Relaxed structures: AuSb3O6

Hydrostatic pressure was applied to AuSb3O6. The atoms and the lattice relaxed at each pressure.

AuSb3O6 (P2/m), at 5 GPa, relaxed in PBEsol (VASP):
{"group": "P2/m", "cell": {"a": 3.851, "b": 5.472, "c": 6.708, "beta": 100.43}, "sites": [["Au", "1c", 0, 0, 0.5], ["O", "2j", 0.5, 0.2723, 0], ["O", "4o", 0.0633, 0.2471, 0.2929], ["Sb", "1a", 0, 0, 0], ["Sb", "2n", 0.3776, 0.5, 0.7388]]}

AuSb3O6 (P2/m), at 5 GPa, relaxed in r2SCAN (VASP):
{"group": "P2/m", "cell": {"a": 3.948, "b": 5.455, "c": 6.739, "beta": 100.35}, "sites": [["Au", "1c", 0, 0, 0.5], ["O", "2j", 0.5, 0.2724, 0], ["O", "4o", 0.0457, 0.2476, 0.2888], ["Sb", "1a", 0, 0, 0], ["Sb", "2n", 0.372, 0.5, 0.7429]]}

AuSb3O6 (P2/m), at 10 GPa, relaxed in PBEsol (VASP):
{"group": "P2/m", "cell": {"a": 3.749, "b": 5.465, "c": 6.605, "beta": 102.51}, "sites": [["Au", "1c", 0, 0, 0.5], ["O", "2j", 0.5, 0.2732, 0], ["O", "4o", 0.0954, 0.2468, 0.2988], ["Sb", "1a", 0, 0, 0], ["Sb", "2n", 0.3658, 0.5, 0.7333]]}

AuSb3O6 (P2/m), at 10 GPa, relaxed in r2SCAN (VASP):
{"group": "P2/m", "cell": {"a": 3.82, "b": 5.45, "c": 6.653, "beta": 101.68}, "sites": [["Au", "1c", 0, 0, 0.5], ["O", "2j", 0.5, 0.2737, 0], ["O", "4o", 0.0727, 0.2475, 0.2931], ["Sb", "1a", 0, 0, 0], ["Sb", "2n", 0.3655, 0.5, 0.7381]]}

AuSb3O6 (P2/m), at 15 GPa, relaxed in PBEsol (VASP):
{"group": "P2/m", "cell": {"a": 3.669, "b": 5.454, "c": 6.53, "beta": 104.39}, "sites": [["Au", "1c", 0, 0, 0.5], ["O", "2j", 0.5, 0.2737, 0], ["O", "4o", 0.1227, 0.2458, 0.3045], ["Sb", "1a", 0, 0, 0], ["Sb", "2n", 0.3546, 0.5, 0.7293]]}

AuSb3O6 (P2/m), at 15 GPa, relaxed in r2SCAN (VASP):
{"group": "P2/m", "cell": {"a": 3.714, "b": 5.45, "c": 6.581, "beta": 103.25}, "sites": [["Au", "1c", 0, 0, 0.5], ["O", "2j", 0.5, 0.2752, 0], ["O", "4o", 0.0998, 0.2462, 0.2979], ["Sb", "1a", 0, 0, 0], ["Sb", "2n", 0.357, 0.5, 0.734]]}
